Relaxed structures from a DFT study of a vacancy of Se beside a vacancy of Se in the same plane in free-standing monolayer 1T-HfSe2

They can include metastable forms and reference structures, such as a clean host or a free molecule. Learned potentials proposed many of the starting structures, and made any amorphous part.

A slab (Hf36Se70, charge +2), relaxed in HSE06:
106
Lattice="22.623 0 0 -11.3115 19.5921 0 0 0 19" pbc="T T F"
Se 20.748 0.819 7.611
Se 18.624 4.5 7.613
Se 16.89 1.045 7.795
Se 13.135 1.09 7.934
Se 14.953 4.412 7.871
Se 16.787 7.761 7.863
Se 11.343 17.188 7.86
Se 7.526 17.275 7.872
Se 3.741 17.361 7.935
Se 9.387 1.106 8.026
Se 11.26 4.396 8.032
Se -1.887 14.129 8.034
Se 1.88 14.107 8.028
Se 5.666 14.084 8.033
Se -7.557 17.445 8.05
Se -3.788 17.423 8.031
Se -0.029 17.398 7.97
Se 5.628 1.147 8.099
Se 7.536 4.393 8.098
Se 9.431 7.646 8.117
Se 13.143 7.663 8.051
Se 0.036 10.83 8.104
Se -3.752 10.855 8.054
Se 3.8 10.86 8.102
Se 7.566 10.876 8.119
Se 11.307 10.882 8.109
Se 15.053 10.904 8.083
Se -5.671 14.14 8.068
Se 9.437 14.082 8.051
Se 13.199 14.114 8.081
Se 3.831 4.446 8.188
Se 1.995 7.626 8.19
Se 5.703 7.648 8.165
Se 1.776 1.335 8.261
Se -1.727 7.4 8.266
Hf 20.226 2.971 8.774
Hf 18.544 6.684 9.242
Hf 11.291 19.249 9.237
Hf 16.776 3.245 9.318
Hf 7.427 19.438 9.318
Hf 3.718 19.563 9.432
Hf 13.136 3.233 9.509
Hf 1.857 16.327 9.541
Hf 5.597 16.291 9.509
Hf -0.014 19.569 9.54
Hf 9.47 3.246 9.62
Hf 14.945 6.533 9.567
Hf -1.889 9.814 9.621
Hf -5.702 9.882 9.642
Hf -3.753 13.083 9.598
Hf -0.005 13.08 9.6
Hf 3.775 13.109 9.622
Hf -9.375 16.245 9.637
Hf 9.36 16.208 9.566
Hf -5.629 16.332 9.595
Hf -1.877 16.332 9.581
Hf -7.527 19.58 9.616
Hf -3.757 19.579 9.597
Hf 5.816 3.272 9.712
Hf 11.286 6.534 9.656
Hf 7.616 6.556 9.723
Hf 5.716 9.847 9.725
Hf 9.449 9.809 9.713
Hf 13.178 9.809 9.683
Hf 1.97 9.931 9.717
Hf 7.532 13.037 9.657
Hf 11.314 13.039 9.683
Hf -7.538 13.064 9.654
Hf 2.233 3.407 9.811
Se -0.385 4.131 9.752
Hf 3.962 6.641 9.834
Hf 0.297 6.76 9.813
Se 18.929 2.221 10.766
Se 17.047 5.404 10.922
Se 9.434 18.593 10.919
Se 15.117 2.159 10.997
Se -9.571 18.537 11.046
Se 5.658 18.543 10.998
Se 13.225 5.389 11.145
Se -3.815 8.565 11.051
Se -0.003 15.244 11.141
Se 7.51 15.29 11.144
Se -1.882 18.499 11.14
Se 1.903 18.514 11.074
Se 7.596 2.134 11.224
Se 11.347 2.148 11.154
Se 9.481 5.409 11.235
Se 11.332 8.692 11.242
Se 15.095 8.661 11.172
Se -1.89 11.945 11.174
Se -5.636 11.976 11.201
Se 1.876 12.042 11.228
Se 5.655 12.037 11.236
Se 9.423 11.998 11.242
Se 13.21 11.981 11.234
Se -3.768 15.241 11.17
Se -7.53 15.256 11.198
Se 3.763 15.284 11.154
Se 11.278 15.274 11.17
Se -5.682 18.514 11.169
Se 3.825 2.16 11.325
Se 5.767 5.436 11.314
Se 7.576 8.727 11.289
Se 0.013 8.761 11.328
Se 3.821 8.805 11.315
Se 2.071 5.548 11.389

A slab (Hf36Se70, charge +1, net moment 1 μB), relaxed in HSE06:
106
Lattice="22.623 0 0 -11.3115 19.5921 0 0 0 19" pbc="T T F"
Se 20.743 0.826 7.619
Se 18.628 4.49 7.619
Se 16.884 1.04 7.806
Se 13.132 1.086 7.947
Se 14.951 4.407 7.873
Se 16.79 7.755 7.85
Se 11.34 17.194 7.851
Se 7.521 17.276 7.873
Se 3.736 17.361 7.948
Se 9.39 1.104 8.039
Se 11.259 4.39 8.019
Se 13.142 7.661 8.031
Se -3.747 10.859 8.047
Se -1.881 14.131 8.041
Se 1.881 14.111 8.039
Se 5.661 14.087 8.019
Se 9.435 14.082 8.031
Se -7.552 17.449 8.047
Se -3.785 17.428 8.041
Se -0.029 17.399 7.996
Se 5.632 1.147 8.1
Se 7.543 4.394 8.1
Se 9.429 7.643 8.092
Se 0.039 10.835 8.1
Se 3.806 10.866 8.1
Se 7.562 10.875 8.093
Se 11.307 10.882 8.082
Se 15.055 10.905 8.057
Se -5.665 14.145 8.063
Se 13.201 14.117 8.057
Se 3.839 4.449 8.172
Se 2.002 7.631 8.171
Se 5.712 7.652 8.155
Se 1.776 1.334 8.263
Se -1.728 7.401 8.263
Hf 20.22 2.966 8.803
Hf 18.543 6.682 9.241
Hf 11.288 19.249 9.241
Hf 16.767 3.241 9.329
Hf 7.419 19.432 9.33
Hf 13.131 3.243 9.518
Hf 14.94 6.529 9.55
Hf 5.603 16.281 9.518
Hf 3.716 19.561 9.451
Hf 7.553 -0.001 9.611
Hf 9.467 3.256 9.626
Hf 11.283 6.532 9.638
Hf -1.883 9.811 9.615
Hf -5.706 9.88 9.622
Hf 7.528 13.036 9.639
Hf -7.541 13.062 9.634
Hf -3.752 13.079 9.594
Hf 0.005 13.072 9.611
Hf 3.782 13.102 9.626
Hf -9.379 16.242 9.622
Hf 9.354 16.205 9.55
Hf -5.632 16.334 9.594
Hf -1.88 16.33 9.594
Hf 1.862 16.322 9.559
Hf -7.527 19.587 9.615
Hf -0.016 19.575 9.559
Hf 5.818 3.283 9.715
Se -0.376 4.136 9.739
Hf 7.616 6.556 9.711
Hf 5.715 9.849 9.711
Hf 9.445 9.807 9.686
Hf 13.171 9.804 9.655
Hf 1.981 9.928 9.715
Hf 11.305 13.036 9.655
Hf 2.243 3.419 9.802
Hf 3.972 6.647 9.822
Hf 0.312 6.763 9.801
Se 18.91 2.21 10.783
Se 17.04 5.407 10.919
Se 9.431 18.585 10.919
Se 15.112 2.16 11.014
Se -3.817 8.568 11.043
Se -9.57 18.534 11.043
Se 5.656 18.539 11.015
Se 13.224 5.396 11.145
Se 15.089 8.664 11.149
Se 7.514 15.286 11.145
Se 11.277 15.267 11.149
Se 1.901 18.513 11.093
Se 7.594 2.14 11.24
Se 11.345 2.148 11.16
Se 9.483 5.415 11.231
Se 11.332 8.695 11.223
Se -1.893 11.94 11.172
Se -5.642 11.972 11.189
Se 1.879 12.037 11.24
Se 5.66 12.036 11.231
Se 9.426 11.998 11.224
Se 13.207 11.979 11.205
Se -3.774 15.236 11.171
Se -0.005 15.241 11.155
Se -7.535 15.251 11.189
Se 3.762 15.281 11.16
Se -5.688 18.514 11.172
Se -1.885 18.498 11.156
Se 3.826 2.161 11.318
Se 5.771 5.442 11.317
Se 7.582 8.732 11.27
Se 0.014 8.764 11.317
Se 3.828 8.807 11.317
Se 2.072 5.55 11.381

A slab (Hf36Se70, net moment 4 μB), relaxed in HSE06:
106
Lattice="22.623 0 0 -11.3115 19.5921 0 0 0 19" pbc="T T F"
Se 20.637 0.774 7.644
Se 18.793 4.383 7.867
Se 16.772 7.73 7.916
Se 16.911 1.043 8.015
Se 1.874 1.145 8.009
Se 3.899 4.44 8.03
Se 2.084 7.73 8.01
Se 7.503 17.295 8.045
Se 11.299 17.253 7.955
Se 5.689 1.119 8.104
Se 13.172 1.085 8.127
Se 15.023 4.364 8.066
Se -1.843 7.533 8.099
Se 13.147 7.636 8.146
Se -3.784 10.9 8.083
Se 0.042 10.897 8.115
Se 15.035 10.901 8.128
Se -5.67 14.146 8.121
Se 9.413 14.092 8.144
Se 13.177 14.119 8.122
Se -1.876 14.156 8.126
Se -7.546 17.398 8.068
Se -3.761 17.421 8.12
Se -0.001 17.413 8.147
Se 3.754 17.381 8.133
Se 9.433 1.102 8.153
Se -0.076 4.377 8.241
Se 7.569 4.385 8.177
Se 11.299 4.37 8.166
Se 5.721 7.65 8.186
Se 9.432 7.633 8.201
Se 3.824 10.901 8.177
Se 7.556 10.875 8.204
Se 11.294 10.874 8.183
Se 1.9 14.143 8.162
Se 5.662 14.113 8.163
Hf 20.572 2.875 8.965
Hf 18.568 6.681 9.274
Hf 11.294 19.4 9.317
Hf 2.111 3.366 9.433
Hf 0.306 6.737 9.427
Hf 16.917 3.244 9.526
Hf 7.451 19.44 9.528
Hf -1.885 9.82 9.602
Hf -7.537 19.583 9.573
Hf 13.179 3.247 9.691
Hf 5.752 3.254 9.707
Hf 9.456 3.258 9.737
Hf 14.969 6.53 9.674
Hf 13.167 9.805 9.75
Hf -5.708 9.883 9.668
Hf 1.953 9.919 9.722
Hf 11.299 13.045 9.741
Hf -3.763 13.081 9.661
Hf 0 13.082 9.695
Hf 15.066 13.076 9.696
Hf -5.648 16.336 9.658
Hf -1.883 16.331 9.704
Hf 1.873 16.325 9.716
Hf 5.621 16.279 9.702
Hf 9.393 16.253 9.664
Hf 13.21 16.28 9.656
Hf -3.759 19.583 9.684
Hf -0.004 19.58 9.716
Hf 3.744 19.569 9.652
Hf 7.598 6.547 9.787
Hf 11.287 6.532 9.762
Hf 3.928 6.604 9.754
Hf 5.702 9.835 9.792
Hf 9.436 9.804 9.792
Hf 7.543 13.044 9.767
Hf 3.786 13.09 9.751
Se 19.084 2.228 10.927
Se 17.099 5.452 11.044
Se 9.477 18.596 11.048
Se 1.832 5.413 11.111
Se -3.779 8.577 11.065
Se -9.542 18.595 11.07
Se 3.669 2.202 11.151
Se 15.169 2.194 11.191
Se -0.005 8.63 11.159
Se 15.111 8.688 11.235
Se -1.902 11.918 11.22
Se -5.647 11.969 11.25
Se -3.792 15.234 11.243
Se -7.552 15.27 11.238
Se 11.311 15.278 11.241
Se -5.717 18.53 11.204
Se 5.689 18.536 11.212
Se 7.527 2.157 11.292
Se 11.34 2.167 11.288
Se 5.664 5.418 11.309
Se 9.448 5.418 11.341
Se 13.239 5.42 11.285
Se 3.762 8.713 11.312
Se 11.333 8.7 11.334
Se 1.863 11.984 11.31
Se 5.653 11.995 11.344
Se 9.438 11.991 11.337
Se 13.213 11.987 11.29
Se -0.016 15.229 11.276
Se 3.764 15.258 11.308
Se 7.55 15.273 11.279
Se -1.902 18.502 11.269
Se 1.904 18.514 11.269
Se 7.556 8.708 11.356

A slab (Hf36Se70, net moment 2 μB), relaxed in HSE06:
106
Lattice="22.623 0 0 -11.3115 19.5921 0 0 0 19" pbc="T T F"
Se 20.656 0.802 7.677
Se 1.973 1.029 7.883
Se 2.08 7.732 7.928
Se 16.765 7.729 7.898
Se 16.949 1.061 8.047
Se -0.055 4.446 7.955
Se 3.778 4.358 8.02
Se 18.914 4.381 7.971
Se -1.88 7.577 8.025
Se 11.313 17.327 7.982
Se 5.699 1.093 8.065
Se 9.441 1.09 8.145
Se 13.194 1.087 8.124
Se 7.544 4.364 8.145
Se 15.06 4.358 8.074
Se 13.143 7.631 8.141
Se -3.795 10.909 8.059
Se 0.037 10.909 8.081
Se 15.029 10.9 8.112
Se -5.666 14.143 8.113
Se 9.417 14.112 8.149
Se 13.176 14.118 8.106
Se -1.873 14.16 8.107
Se 7.524 17.333 8.068
Se -7.526 17.37 8.054
Se -3.753 17.415 8.108
Se 0.013 17.42 8.139
Se 3.776 17.399 8.14
Se 11.303 4.358 8.155
Se 5.687 7.626 8.159
Se 9.415 7.621 8.176
Se 3.817 10.902 8.154
Se 7.542 10.874 8.193
Se 11.286 10.871 8.17
Se 5.668 14.128 8.159
Se 1.91 14.153 8.157
Hf 20.819 2.844 9.066
Hf 18.577 6.687 9.247
Hf 0.28 6.7 9.288
Hf 1.84 3.206 9.399
Hf -11.252 19.543 9.376
Hf 17.003 3.272 9.534
Hf -7.531 19.577 9.549
Hf 5.649 3.234 9.639
Hf -1.89 9.814 9.565
Hf -5.71 9.888 9.65
Hf -3.765 13.082 9.646
Hf -9.415 16.304 9.626
Hf 7.504 19.483 9.566
Hf 15.082 0.003 9.664
Hf 9.425 3.249 9.709
Hf 13.198 3.248 9.682
Hf 3.862 6.504 9.666
Hf 7.563 6.521 9.741
Hf 11.279 6.526 9.736
Hf 14.978 6.525 9.661
Hf 13.165 9.808 9.733
Hf 1.934 9.893 9.687
Hf -0.005 13.083 9.669
Hf 3.789 13.085 9.733
Hf 11.302 13.053 9.725
Hf 15.064 13.086 9.683
Hf -5.646 16.332 9.653
Hf -1.881 16.336 9.691
Hf 1.884 16.336 9.705
Hf 5.647 16.294 9.709
Hf 9.441 16.303 9.656
Hf -3.768 19.583 9.677
Hf 0.001 19.589 9.708
Hf 5.68 9.801 9.767
Hf 9.423 9.797 9.769
Hf 7.555 13.052 9.757
Se 19.142 2.246 10.946
Se 1.719 5.367 11.021
Se 17.097 5.484 11.043
Se -3.774 8.587 11.045
Se 3.603 2.187 11.098
Se -0.016 8.589 11.074
Se -9.497 18.592 11.088
Se 9.518 18.612 11.066
Se 7.49 2.171 11.244
Se 15.194 2.216 11.188
Se 3.733 8.658 11.239
Se 15.105 8.694 11.218
Se -1.895 11.917 11.187
Se -5.646 11.971 11.235
Se -3.779 15.229 11.231
Se -7.553 15.268 11.226
Se 11.327 15.278 11.23
Se -5.703 18.521 11.188
Se 5.713 18.547 11.221
Se 11.332 2.181 11.267
Se 5.607 5.398 11.257
Se 9.421 5.418 11.295
Se 13.229 5.432 11.27
Se 7.534 8.685 11.323
Se 11.321 8.695 11.311
Se 1.865 11.967 11.276
Se 5.652 11.976 11.307
Se 9.438 11.984 11.321
Se 13.209 11.987 11.27
Se -0.004 15.228 11.257
Se 3.776 15.253 11.292
Se 7.575 15.278 11.267
Se -1.893 18.508 11.258
Se 1.916 18.522 11.253

A slab (Hf36Se70, charge -1, net moment 1 μB), relaxed in r2SCAN+rVV10:
106
Lattice="22.5286 0 0 -11.2643 19.5103 0 0 0 19" pbc="T T F"
Se 20.654 0.822 7.626
Se 18.551 4.465 7.626
Se 16.812 1.032 7.818
Se 16.73 7.713 7.849
Se 11.293 17.131 7.849
Se 14.89 4.379 7.88
Se 7.485 17.204 7.88
Se 9.354 1.095 8.038
Se 13.079 1.078 7.952
Se 11.215 4.364 8.012
Se 13.093 7.625 8.015
Se -3.727 10.815 8.042
Se 14.999 10.859 8.038
Se 5.635 14.029 8.013
Se 9.398 14.025 8.015
Se -1.873 14.072 8.038
Se 1.874 14.052 8.038
Se 13.151 14.059 8.038
Se -0.027 17.324 8.001
Se 3.721 17.286 7.952
Se -7.514 17.374 8.042
Se -3.766 17.351 8.038
Se 5.613 1.138 8.092
Se 7.515 4.37 8.093
Se 5.693 7.619 8.138
Se 9.393 7.606 8.07
Se 0.04 10.791 8.092
Se 3.79 10.822 8.093
Se 7.531 10.83 8.071
Se 11.265 10.836 8.063
Se -5.636 14.086 8.055
Se 1.772 1.323 8.249
Se 3.827 4.429 8.159
Se -1.721 7.372 8.249
Se 1.997 7.599 8.158
Hf 20.122 2.943 8.822
Hf 16.694 3.223 9.346
Hf 18.475 6.653 9.253
Hf 11.247 19.172 9.253
Hf 7.387 19.345 9.346
Hf 13.074 3.23 9.523
Hf 14.882 6.506 9.546
Hf 9.323 16.134 9.546
Hf 5.583 16.207 9.523
Hf 3.696 19.473 9.462
Hf 9.425 3.242 9.624
Hf 11.241 6.51 9.628
Hf -1.875 9.769 9.611
Hf 13.119 9.763 9.636
Hf 16.845 9.837 9.612
Hf -7.509 13.004 9.626
Hf -3.741 13.019 9.594
Hf 0.004 13.018 9.611
Hf 3.768 13.04 9.624
Hf 7.506 12.979 9.628
Hf 11.263 12.978 9.636
Hf 1.853 16.25 9.564
Hf 13.189 16.168 9.613
Hf -5.612 16.259 9.595
Hf -1.874 16.257 9.597
Hf -7.493 19.501 9.612
Hf -3.741 19.504 9.611
Hf -0.017 19.489 9.564
Hf 5.791 3.266 9.707
Se -0.377 4.115 9.707
Hf 7.59 6.532 9.697
Hf 5.7 9.806 9.697
Hf 9.411 9.766 9.664
Hf 1.972 9.881 9.707
Hf 2.233 3.405 9.787
Hf 3.96 6.619 9.809
Hf 0.313 6.73 9.787
Se 18.819 2.191 10.803
Se 16.966 5.382 10.927
Se 9.392 18.501 10.927
Se 15.044 2.149 11.03
Se -3.794 8.535 11.049
Se -9.521 18.456 11.049
Se 5.631 18.453 11.03
Se 13.17 5.377 11.146
Se 15.024 8.633 11.14
Se 7.489 15.216 11.146
Se 11.236 15.193 11.141
Se 1.889 18.43 11.105
Se 7.561 2.132 11.24
Se 11.294 2.14 11.16
Se 9.444 5.394 11.224
Se 11.287 8.662 11.214
Se -5.619 11.917 11.191
Se -1.885 11.888 11.173
Se 9.393 11.943 11.214
Se 13.151 11.925 11.195
Se 1.874 11.981 11.24
Se 5.642 11.981 11.224
Se -7.505 15.185 11.191
Se -3.76 15.168 11.171
Se -0.005 15.174 11.164
Se 3.748 15.21 11.16
Se -5.664 18.433 11.173
Se -1.878 18.417 11.164
Se 3.807 2.152 11.309
Se 5.753 5.422 11.309
Se 0.015 8.72 11.309
Se 7.557 8.695 11.253
Se 3.819 8.77 11.309
Se 2.068 5.526 11.374

A slab (Hf36Se70, charge -2), relaxed in r2SCAN+rVV10:
106
Lattice="22.5286 0 0 -11.2643 19.5103 0 0 0 19" pbc="T T F"
Se 20.653 0.83 7.628
Se 18.555 4.465 7.628
Se 16.81 1.034 7.81
Se 16.731 7.714 7.838
Se 11.29 17.137 7.838
Se 13.076 1.079 7.945
Se 14.888 4.378 7.873
Se 7.48 17.208 7.873
Se 3.717 17.289 7.945
Se 9.353 1.096 8.023
Se 11.213 4.362 7.995
Se 9.39 7.607 8.048
Se 13.092 7.625 7.991
Se -3.728 10.819 8.032
Se 7.528 10.833 8.049
Se 11.262 10.838 8.04
Se 14.997 10.861 8.017
Se 5.629 14.034 7.996
Se 9.394 14.03 7.991
Se -5.636 14.089 8.039
Se -1.876 14.076 8.03
Se 1.87 14.055 8.024
Se 13.15 14.062 8.017
Se -0.029 17.326 7.997
Se -7.514 17.376 8.031
Se -3.767 17.351 8.03
Se 5.611 1.138 8.082
Se 3.825 4.429 8.144
Se 7.511 4.372 8.079
Se 1.993 7.602 8.144
Se 5.69 7.621 8.114
Se 0.036 10.794 8.083
Se 3.786 10.823 8.08
Se 1.769 1.326 8.241
Se -1.722 7.372 8.242
Hf 20.121 2.946 8.835
Hf 16.692 3.225 9.346
Hf 18.472 6.661 9.255
Hf 11.25 19.171 9.255
Hf 7.384 19.348 9.346
Hf 13.073 3.235 9.514
Hf 14.881 6.512 9.531
Hf 9.325 16.135 9.532
Hf 5.583 16.208 9.514
Hf 3.695 19.476 9.459
Hf 7.525 -0.002 9.603
Hf 9.422 3.246 9.611
Hf 11.239 6.513 9.608
Hf -1.876 9.775 9.605
Hf 9.41 9.769 9.639
Hf 13.117 9.767 9.615
Hf 16.84 9.844 9.596
Hf -7.51 13.007 9.61
Hf -3.744 13.023 9.588
Hf 0.006 13.022 9.604
Hf 3.767 13.041 9.612
Hf 7.505 12.981 9.609
Hf 11.261 12.98 9.615
Hf 13.19 16.166 9.595
Hf -5.613 16.26 9.588
Hf -1.876 16.26 9.593
Hf 1.853 16.253 9.559
Hf -7.492 19.502 9.604
Hf -0.017 19.493 9.559
Hf 5.788 3.269 9.694
Se -0.379 4.117 9.727
Hf 7.59 6.534 9.677
Hf 5.699 9.81 9.678
Hf 1.97 9.882 9.695
Hf 2.232 3.411 9.779
Hf 3.96 6.622 9.792
Hf 0.315 6.731 9.78
Se 18.809 2.189 10.808
Se 16.962 5.387 10.927
Se 9.392 18.5 10.927
Se 15.039 2.153 11.028
Se -3.795 8.546 11.046
Se -9.516 18.456 11.046
Se 5.629 18.451 11.028
Se 11.294 2.146 11.15
Se 13.169 5.384 11.133
Se 15.022 8.642 11.125
Se 7.492 15.217 11.133
Se 11.24 15.192 11.125
Se 1.889 18.433 11.107
Se 7.561 2.138 11.232
Se 9.445 5.401 11.213
Se 7.56 8.701 11.232
Se 11.287 8.667 11.194
Se -5.62 11.921 11.182
Se -1.884 11.891 11.171
Se 9.395 11.945 11.194
Se 13.151 11.929 11.18
Se 1.877 11.983 11.233
Se 5.645 11.983 11.213
Se -7.505 15.187 11.182
Se -3.761 15.172 11.166
Se -0.005 15.178 11.16
Se 3.75 15.212 11.15
Se -5.664 18.437 11.17
Se -1.878 18.421 11.159
Se 3.81 2.159 11.3
Se 5.758 5.428 11.294
Se 0.019 8.724 11.301
Se 3.824 8.776 11.294
Se 2.075 5.534 11.372

A slab (Hf36Se70, charge +2, net moment 2 μB), relaxed in HSE06:
106
Lattice="22.623 0 0 -11.3115 19.5921 0 0 0 19" pbc="T T F"
Se 20.743 0.809 7.602
Se 18.612 4.499 7.601
Se 16.887 1.043 7.808
Se 14.942 4.414 7.891
Se 16.782 7.762 7.866
Se 11.342 17.184 7.866
Se 7.523 17.265 7.891
Se 13.13 1.091 7.959
Se -0.028 17.399 8.017
Se 3.739 17.356 7.959
Se 9.39 1.111 8.061
Se 5.635 1.154 8.118
Se 7.544 4.401 8.144
Se 11.255 4.398 8.051
Se 9.425 7.645 8.141
Se 13.137 7.667 8.067
Se 0.046 10.834 8.12
Se -3.75 10.861 8.076
Se 3.813 10.864 8.145
Se 7.563 10.871 8.142
Se 11.303 10.88 8.136
Se 15.05 10.905 8.092
Se -5.667 14.143 8.087
Se -1.881 14.131 8.06
Se 1.887 14.107 8.062
Se 5.665 14.079 8.052
Se 9.437 14.074 8.067
Se 13.198 14.112 8.092
Se -7.551 17.444 8.074
Se -3.785 17.428 8.059
Se 3.848 4.455 8.196
Se 2.012 7.636 8.197
Se 5.714 7.653 8.203
Se 1.781 1.332 8.268
Se -1.726 7.407 8.27
Hf 20.217 2.966 8.757
Hf 18.542 6.678 9.241
Hf 11.284 19.249 9.24
Hf 16.767 3.24 9.326
Hf 7.419 19.432 9.326
Hf 13.131 3.244 9.536
Hf 5.604 16.281 9.537
Hf 3.712 19.559 9.455
Hf 3.785 -0.001 9.626
Hf 7.553 -0.001 9.629
Se -0.366 4.142 9.645
Hf 14.94 6.528 9.573
Hf -1.879 9.809 9.629
Hf 16.917 9.875 9.648
Hf -3.752 13.077 9.614
Hf 0.005 13.073 9.631
Hf 9.353 16.206 9.573
Hf 13.24 16.244 9.647
Hf -5.633 16.335 9.613
Hf -1.878 16.331 9.61
Hf 1.864 16.321 9.573
Hf -0.016 19.577 9.573
Hf 5.817 3.281 9.746
Hf 9.466 3.258 9.656
Hf 11.283 6.534 9.681
Hf 9.444 9.807 9.739
Hf 13.171 9.803 9.698
Hf 1.979 9.928 9.748
Hf 7.53 13.035 9.682
Hf 11.305 13.036 9.698
Hf -7.543 13.061 9.667
Hf 3.784 13.1 9.657
Hf 2.242 3.421 9.807
Hf 7.615 6.558 9.761
Hf 0.312 6.761 9.809
Hf 5.716 9.847 9.762
Hf 3.97 6.646 9.864
Se 18.927 2.221 10.754
Se 17.05 5.399 10.923
Se 9.431 18.598 10.923
Se 15.122 2.161 11.019
Se -9.574 18.539 11.05
Se 5.662 18.547 11.019
Se -3.814 8.561 11.051
Se 1.906 18.516 11.104
Se 11.349 2.144 11.174
Se 13.233 5.389 11.173
Se 15.095 8.658 11.174
Se -1.894 11.938 11.191
Se -5.638 11.969 11.213
Se 13.209 11.98 11.246
Se -3.772 15.238 11.18
Se -0.005 15.246 11.172
Se -7.536 15.256 11.213
Se 3.761 15.288 11.175
Se 7.513 15.296 11.173
Se 11.275 15.275 11.173
Se -5.69 18.514 11.189
Se -1.882 18.496 11.171
Se 7.594 2.134 11.266
Se 3.82 2.157 11.328
Se 9.484 5.408 11.272
Se 7.58 8.73 11.317
Se 11.336 8.693 11.271
Se 0.008 8.76 11.33
Se 1.875 12.04 11.267
Se 5.655 12.041 11.273
Se 9.426 12.001 11.271
Se 5.763 5.434 11.357
Se 2.048 5.536 11.399
Se 3.817 8.804 11.358

A slab (Hf36Se70, charge +2), relaxed in HSE06:
106
Lattice="22.623 0 0 -11.3115 19.5921 0 0 0 19" pbc="T T F"
Se 20.749 0.808 7.599
Se 18.619 4.502 7.601
Se 16.886 1.041 7.795
Se 14.948 4.411 7.874
Se 16.785 7.764 7.86
Se 11.345 17.184 7.863
Se 7.524 17.27 7.875
Se 3.738 17.358 7.95
Se 13.131 1.089 7.95
Se -0.029 17.399 7.996
Se 9.387 1.108 8.054
Se 5.634 1.15 8.125
Se 7.535 4.394 8.133
Se 11.255 4.396 8.053
Se 9.426 7.644 8.144
Se 13.138 7.662 8.06
Se 0.043 10.835 8.123
Se -3.749 10.86 8.061
Se 3.803 10.86 8.132
Se 7.563 10.872 8.144
Se 11.303 10.88 8.122
Se 15.051 10.906 8.087
Se -5.667 14.144 8.081
Se -1.883 14.133 8.055
Se 1.882 14.107 8.053
Se 5.664 14.08 8.052
Se 9.434 14.078 8.061
Se 13.199 14.113 8.089
Se -7.552 17.447 8.063
Se -3.785 17.426 8.056
Se 3.841 4.45 8.211
Se 2.004 7.633 8.21
Se 5.705 7.648 8.198
Se 1.781 1.334 8.266
Se -1.724 7.407 8.263
Hf 20.227 2.967 8.75
Hf 18.547 6.685 9.232
Hf 11.291 19.249 9.234
Hf 16.779 3.245 9.313
Hf 7.429 19.438 9.314
Hf 3.72 19.563 9.441
Hf 13.138 3.234 9.521
Hf 5.599 16.291 9.521
Hf 9.471 3.246 9.649
Hf 14.948 6.533 9.567
Hf -1.889 9.816 9.627
Hf -5.701 9.882 9.642
Hf -3.753 13.083 9.612
Hf -0.004 13.081 9.624
Hf 3.776 13.11 9.649
Hf -9.376 16.245 9.644
Hf 9.36 16.209 9.57
Hf -5.629 16.332 9.613
Hf -1.876 16.332 9.607
Hf 1.859 16.327 9.564
Hf -7.527 19.579 9.63
Hf -3.755 19.579 9.626
Hf -0.013 19.569 9.564
Hf 5.816 3.271 9.745
Se -0.38 4.135 9.705
Hf 11.287 6.535 9.675
Hf 9.45 9.81 9.735
Hf 13.18 9.809 9.691
Hf 1.97 9.933 9.743
Hf 7.532 13.038 9.675
Hf 11.314 13.04 9.692
Hf -7.537 13.064 9.661
Hf 2.232 3.406 9.817
Hf 7.616 6.557 9.757
Hf 0.295 6.762 9.816
Hf 5.716 9.848 9.757
Hf 3.96 6.641 9.863
Se 18.94 2.227 10.751
Se 17.054 5.404 10.915
Se 9.435 18.598 10.917
Se 15.126 2.162 11.001
Se -3.816 8.561 11.048
Se 5.664 18.548 11.002
Se -9.577 18.537 11.051
Se 1.91 18.518 11.093
Se 11.355 2.151 11.175
Se 13.233 5.391 11.154
Se 15.098 8.659 11.174
Se -1.893 11.942 11.188
Se -5.638 11.972 11.208
Se 13.212 11.981 11.241
Se -3.77 15.238 11.189
Se -0.001 15.245 11.166
Se -7.533 15.254 11.209
Se 3.769 15.289 11.175
Se 7.514 15.295 11.156
Se 11.278 15.276 11.176
Se -5.687 18.513 11.19
Se -1.88 18.499 11.167
Se 7.597 2.134 11.255
Se 3.816 2.159 11.341
Se 5.763 5.436 11.346
Se 9.487 5.411 11.263
Se 7.579 8.73 11.319
Se 11.338 8.694 11.258
Se 0.006 8.758 11.34
Se 3.818 8.805 11.345
Se 1.875 12.044 11.254
Se 5.659 12.041 11.263
Se 9.427 12.003 11.259
Se 2.055 5.541 11.401
